Relaxed crystal structures

Ba8As2Se5 (I4/mmm), relaxed in HSE06+D3:
{"group": "I4/mmm", "cell": {"a": 9.223, "c": 13.179}, "sites": [["Ba", "8h", 0.2576, 0.2576, 0], ["Ba", "4e", 0, 0, 0.2616], ["Ba", "4d", 0, 0.5, 0.25], ["As", "4c", 0, 0.5, 0], ["Se", "2b", 0, 0, 0.5], ["Se", "8f", 0.25, 0.25, 0.25]]}

Cs5AsSe4 (P21), relaxed in HSE06+D3:
{"group": "P2_1", "cell": {"a": 11.032, "b": 6.693, "c": 10.969, "beta": 71.39}, "sites": [["Cs", "2a", 0.6187, 0.943, -0.0393], ["Cs", "2a", 0.8017, 0.6659, 0.4536], ["Cs", "2a", 1.0113, 0.5837, 0.1075], ["Cs", "2a", 0.4334, 0.6772, 0.3958], ["Cs", "2a", 0.9351, 0.5788, 0.7051], ["As", "2a", 0.6845, 0.2876, 0.2312], ["Se", "2a", 0.7917, -0.0244, 0.1994], ["Se", "2a", 0.4704, 0.1784, 0.285], ["Se", "2a", 0.7271, 0.4292, 0.0235], ["Se", "2a", 0.8639, 0.0805, 0.6345]]}

Rb5AsSe4 (P21), relaxed in HSE06+D3:
{"group": "P2_1", "cell": {"a": 10.414, "b": 6.634, "c": 10.785, "beta": 73.94}, "sites": [["Rb", "2a", 0.6367, 0.943, -0.0034], ["Rb", "2a", 0.8372, 0.7101, 0.4515], ["Rb", "2a", 0.9646, 0.53, 0.1143], ["Rb", "2a", 0.4299, 0.5934, 0.3783], ["Rb", "2a", 0.8291, 0.5174, 0.7639], ["As", "2a", 0.6807, 0.2585, 0.2672], ["Se", "2a", 0.8512, 0.0159, 0.1906], ["Se", "2a", 0.4786, 0.0764, 0.3294], ["Se", "2a", 0.6611, 0.4328, 0.079], ["Se", "2a", 0.8558, 0.0259, 0.6865]]}

Cs12As4Se11 (P1), relaxed in HSE06+D3:
{"group": "P1", "cell": {"a": 9.618, "b": 10.572, "c": 10.481, "alpha": 88.73, "beta": 82.54, "gamma": 88.6}, "sites": [["Cs", "1a", 0.064, 0.064, 0.064], ["Cs", "1a", 0.5029, 0.9816, 0.5285], ["Cs", "1a", 1.0048, 0.6108, 0.3686], ["Cs", "1a", 0.5604, 0.456, 0.9138], ["Cs", "1a", 0.6153, 0.6028, 0.5121], ["Cs", "1a", 1.0395, 0.4306, -0.0283], ["Cs", "1a", 0.4638, 0.0875, 0.9076], ["Cs", "1a", 0.0667, 1.0086, 0.4448], ["Cs", "1a", 0.8687, 0.8265, 0.7836], ["Cs", "1a", 0.6924, 0.2407, 0.2633], ["Cs", "1a", 0.2401, 0.35, 0.5433], ["Cs", "1a", 0.4046, 0.7619, 0.1699], ["As", "1a", 0.2938, 0.2989, 0.1884], ["As", "1a", 0.2537, 0.7772, 0.7453], ["As", "1a", 0.8071, 0.7721, 0.1208], ["As", "1a", 0.8264, 0.2699, 0.6698], ["Se", "1a", 0.275, 0.7202, 0.5228], ["Se", "1a", 0.7822, 0.8812, 0.3179], ["Se", "1a", 0.8049, 0.1878, 0.8849], ["Se", "1a", 0.0527, 0.3018, 0.2866], ["Se", "1a", 0.4867, 0.7695, 0.8051], ["Se", "1a", 1.0521, 0.7414, 0.0592], ["Se", "1a", 0.5892, 0.2845, 0.6204], ["Se", "1a", 0.3732, 0.0874, 0.2411], ["Se", "1a", 0.1893, 0.997, 0.7396], ["Se", "1a", 0.7207, 0.5668, 0.1746], ["Se", "1a", 0.8905, 0.4843, 0.6874]]}

Cs3AsSe3 (P213), relaxed in HSE06+D3:
{"group": "P2_13", "cell": {"a": 10.322}, "sites": [["Cs", "4a", 0.0645, 0.0645, 0.0645], ["Cs", "4a", 0.5631, 0.5631, 0.5631], ["Cs", "4a", 0.8192, 0.8192, 0.8192], ["As", "4a", 0.2777, 0.2777, 0.2777], ["Se", "12b", 0.2621, 0.3497, 0.0579]]}

Rb12As4Se11 (P1), relaxed in HSE06+D3:
{"group": "P1", "cell": {"a": 9.607, "b": 9.88, "c": 9.934, "alpha": 88.18, "beta": 86.18, "gamma": 90.25}, "sites": [["Rb", "1a", 0.064, 0.064, 0.064], ["Rb", "1a", 0.4338, 0.9365, 0.5613], ["Rb", "1a", -0.0654, 0.5599, 0.4286], ["Rb", "1a", 0.5255, 0.4069, 0.9589], ["Rb", "1a", 0.564, 0.5591, 0.5642], ["Rb", "1a", -0.0335, 0.4305, 1.0431], ["Rb", "1a", 0.4289, 0.0384, 0.9324], ["Rb", "1a", 0.0608, -0.0603, 0.4332], ["Rb", "1a", 0.8126, 0.8096, 0.8363], ["Rb", "1a", 0.6722, 0.1877, 0.3201], ["Rb", "1a", 0.1899, 0.305, 0.6034], ["Rb", "1a", 0.3373, 0.6968, 0.205], ["As", "1a", 0.2624, 0.2858, 0.237], ["As", "1a", 0.1986, 0.7199, 0.7765], ["As", "1a", 0.7404, 0.7707, 0.2049], ["As", "1a", 0.7785, 0.2234, 0.7265], ["Se", "1a", 0.2348, 0.6528, 0.5481], ["Se", "1a", 0.7353, 0.8455, 0.4302], ["Se", "1a", 0.7538, 0.143, 0.9559], ["Se", "1a", 0.0232, 0.2578, 0.3288], ["Se", "1a", 0.4294, 0.7174, 0.8543], ["Se", "1a", -0.0167, 0.7479, 0.14], ["Se", "1a", 0.5424, 0.2356, 0.6609], ["Se", "1a", 0.3542, 0.0574, 0.2569], ["Se", "1a", 0.1379, 0.9544, 0.7554], ["Se", "1a", 0.6575, 0.5426, 0.2281], ["Se", "1a", 0.8448, 0.4543, 0.7433]]}

Cs3AsSe4 (Pnma), relaxed in HSE06+D3:
{"group": "Pnma", "cell": {"a": 9.822, "b": 11.73, "c": 10.055}, "sites": [["Cs", "8d", 0.0419, 0.5386, 0.1966], ["Cs", "4c", 0.156, 0.25, 0.4061], ["As", "4c", 0.2298, 0.25, 0.9739], ["Se", "4c", 1.0155, 0.25, 0.072], ["Se", "4c", 0.2059, 0.25, 0.7457], ["Se", "8d", 0.3436, 0.0862, 0.0363]]}

Cs6As2Se7 (P-1), relaxed in HSE06+D3:
{"group": "P-1", "cell": {"a": 9.996, "b": 11.598, "c": 9.723, "alpha": 84.74, "beta": 81.26, "gamma": 90.8}, "sites": [["Cs", "2i", -0.0287, 0.5042, 0.2262], ["Cs", "2i", 0.0478, 0.9258, 0.2239], ["Cs", "2i", 0.4712, 0.5521, 0.3042], ["Cs", "2i", 0.5161, 0.9588, 0.3087], ["Cs", "2i", 0.1734, 0.2294, 0.3875], ["Cs", "2i", 0.6457, 0.2649, 0.0475], ["As", "2i", 0.2227, 0.2493, 0.9709], ["As", "2i", 0.7686, 0.2469, 0.3966], ["Se", "2i", 0.0001, 0.2299, 0.0801], ["Se", "2i", 0.247, 0.2641, 0.7312], ["Se", "2i", 0.3439, 0.0926, 0.0439], ["Se", "2i", 0.3131, 0.4168, 0.0403], ["Se", "2i", 0.5288, 0.2632, 0.4133], ["Se", "2i", 0.8431, 0.3433, 0.5782], ["Se", "2i", 0.8024, 0.051, 0.4611]]}

Cs4AsSe4 (P-1), relaxed in r2SCAN+rVV10:
{"group": "P-1", "cell": {"a": 7.249, "b": 10.621, "c": 9.724, "alpha": 74.96, "beta": 103.51, "gamma": 92.17}, "sites": [["Cs", "2i", 0.4387, 1.0341, 0.1982], ["Cs", "2i", 0.929, 0.3042, 0.0652], ["Cs", "2i", 0.8305, 0.2169, 0.5093], ["Cs", "2i", 0.3312, 0.3557, 0.7426], ["As", "2i", 0.3763, 0.3634, 0.3703], ["Se", "2i", 0.1102, 0.5038, 0.3201], ["Se", "2i", 0.2759, 0.1471, 0.4636], ["Se", "2i", 0.4393, 0.374, 0.1373], ["Se", "2i", -0.0575, -0.0469, 0.1085]]}

Cs8As2Se7 (P-1), relaxed in r2SCAN+rVV10:
{"group": "P-1", "cell": {"a": 7.199, "b": 11.096, "c": 9.536, "alpha": 78.52, "beta": 106.1, "gamma": 82.65}, "sites": [["Cs", "2i", 0.4742, 0.0378, 0.1914], ["Cs", "2i", 0.9234, 0.3183, 0.0761], ["Cs", "2i", 0.8587, 0.1552, 0.6076], ["Cs", "2i", 0.3536, 0.3922, 0.7258], ["As", "2i", 0.3974, 0.3565, 0.3672], ["Se", "2i", 0.147, 0.5336, 0.318], ["Se", "2i", 0.2717, 0.1724, 0.4513], ["Se", "2i", 0.432, 0.3582, 0.126], ["Se", "1a", 0, 0, 0]]}

Cs8As2Se9 (P-1), relaxed in HSE06+D3:
{"group": "P-1", "cell": {"a": 14.938, "b": 10.417, "c": 9.788, "alpha": 75.9, "beta": 106.53, "gamma": 87.28}, "sites": [["Cs", "2i", 0.9838, 0.049, 0.2012], ["Cs", "2i", 0.4405, 0.0226, 0.2108], ["Cs", "2i", 0.7117, 0.3207, 0.0715], ["Cs", "2i", 0.2094, 0.3405, 0.1015], ["Cs", "2i", 0.6638, 0.1933, 0.4776], ["Cs", "2i", 0.1591, 0.1937, 0.5223], ["Cs", "2i", 0.9099, 0.3589, 0.7302], ["Cs", "2i", 0.4287, 0.3508, 0.7554], ["As", "2i", 0.9378, 0.3858, 0.3677], ["As", "2i", 0.443, 0.3739, 0.3736], ["Se", "2i", 0.8022, 0.5384, 0.3005], ["Se", "2i", 0.3256, 0.5554, 0.3143], ["Se", "2i", 0.893, 0.1698, 0.4495], ["Se", "2i", 0.3785, 0.1759, 0.4595], ["Se", "2i", 0.9694, 0.3888, 0.1418], ["Se", "2i", 0.4623, 0.3661, 0.1418], ["Se", "2i", 0.777, 0.9031, 0.0775], ["Se", "2i", 0.6596, 0.9896, 0.1574], ["Se", "2i", 0.8014, 0.0583, 0.8753]]}

Cs2AsSe2 (C2/m), relaxed in r2SCAN+rVV10:
{"group": "I2/m", "cell": {"a": 9.459, "b": 7.979, "c": 10.412, "beta": 78.13}, "sites": [["Cs", "4i", 0.0837, 0, 0.3118], ["Cs", "4i", 0.5499, 0, 0.2914], ["As", "4i", 0.125, 0, 0.9296], ["Se", "8j", 0.2291, 0.237, 0.0104]]}

Cs2AsSe2 (C2/m), relaxed in HSE06+D3:
{"group": "C2/m", "cell": {"a": 12.332, "b": 7.872, "c": 9.282, "beta": 125.34}, "sites": [["Cs", "4i", 0.1888, 0, 0.1055], ["Cs", "4i", 0.2098, 0, 0.6625], ["As", "4i", 0.4282, 0, 0.5535], ["Se", "8j", 0.0088, 0.2617, 0.7405]]}

Cs2AsSe2 (P21/c), relaxed in r2SCAN+rVV10:
{"group": "P2_1/c", "cell": {"a": 7.936, "b": 9.173, "c": 11.095, "beta": 87.59}, "sites": [["Cs", "4e", 0.0377, 0.9701, 0.6739], ["Cs", "4e", 0.5031, 0.8699, 0.1668], ["As", "4e", 0.0183, 0.1332, 0.9808], ["Se", "4e", 0.2464, 0.1876, 0.1051], ["Se", "4e", 0.767, 0.2216, 0.08]]}

Rb2AsSe2 (C2/m), relaxed in HSE06+D3:
{"group": "C2/m", "cell": {"a": 11.714, "b": 7.653, "c": 9.021, "beta": 125.17}, "sites": [["Rb", "4i", 0.1923, 0, 0.1086], ["Rb", "4i", 0.2038, 0, 0.6583], ["As", "4i", 0.4229, 0, 0.5518], ["Se", "8j", 0.0064, 0.2546, 0.7429]]}

Rb2AsSe2 (P21/c), relaxed in HSE06+D3:
{"group": "P2_1/c", "cell": {"a": 7.63, "b": 8.509, "c": 10.686, "beta": 86.44}, "sites": [["Rb", "4e", 0.0573, 0.9732, 0.6778], ["Rb", "4e", 0.5013, 0.8484, 0.1525], ["As", "4e", 0.0297, 0.1405, 0.984], ["Se", "4e", 0.2565, 0.1773, 0.1215], ["Se", "4e", 0.7675, 0.2415, 0.0831]]}

Cs6As2Se7 (P21), relaxed in HSE06+D3:
{"group": "P2_1", "cell": {"a": 9.804, "b": 11.652, "c": 10.087, "beta": 82.92}, "sites": [["Cs", "2a", -0.0102, 0.06, 0.8261], ["Cs", "2a", 0.4848, 0.9681, 0.3005], ["Cs", "2a", 0.5331, 0.5554, 0.3141], ["Cs", "2a", 0.9639, 0.4775, 0.786], ["Cs", "2a", 0.8211, 0.7824, 0.6033], ["Cs", "2a", 0.649, 0.2596, 0.0584], ["As", "2a", 0.2298, 0.2737, -0.0215], ["As", "2a", 0.218, 0.7761, 0.5186], ["Se", "2a", 0.3423, 0.4317, 0.0501], ["Se", "2a", 0.2327, 0.283, 0.7496], ["Se", "2a", 0.0068, 0.269, 0.0881], ["Se", "2a", 0.3371, 0.1051, 0.0292], ["Se", "2a", 0.2513, 0.7381, 0.2865], ["Se", "2a", 0.4438, 0.7613, 0.5846], ["Se", "2a", 0.1626, 0.9758, 0.5248]]}

Cs6As2Se7 (P21/m), relaxed in HSE06+D3:
{"group": "P2_1/m", "cell": {"a": 9.666, "b": 11.355, "c": 10.168, "beta": 91.94}, "sites": [["Cs", "4f", 0.0591, 0.5407, 0.2092], ["Cs", "4f", 0.522, 0.5476, 0.3076], ["Cs", "2e", 0.1363, 0.25, 0.4164], ["Cs", "2e", 0.6689, 0.25, 0.1338], ["As", "2e", 0.233, 0.25, 0.9684], ["As", "2e", 0.7142, 0.25, 0.5351], ["Se", "2e", 0.0172, 0.25, 0.0639], ["Se", "2e", 0.2009, 0.25, 0.7435], ["Se", "4f", 0.354, 0.0807, 0.0244], ["Se", "2e", 0.4925, 0.25, 0.4241], ["Se", "4f", 0.8247, 0.0822, 0.4509]]}

Cs6As2Se7 (P21/m), relaxed in HSE06+D3:
{"group": "P2_1/m", "cell": {"a": 9.755, "b": 11.983, "c": 9.726, "beta": 87.9}, "sites": [["Cs", "4f", 0.0377, 0.5427, 0.2083], ["Cs", "4f", 0.5218, 0.5399, 0.2999], ["Cs", "2e", 0.1213, 0.25, 0.41], ["Cs", "2e", 0.659, 0.25, 0.1167], ["As", "2e", 0.2338, 0.25, 0.9745], ["As", "2e", 0.6858, 0.25, 0.5276], ["Se", "2e", 0.0124, 0.25, 0.0676], ["Se", "2e", 0.2271, 0.25, 0.7373], ["Se", "4f", 0.3426, 0.09, 0.0438], ["Se", "2e", 0.7111, 0.25, 0.7686], ["Se", "4f", 0.8098, 0.0899, 0.4515]]}
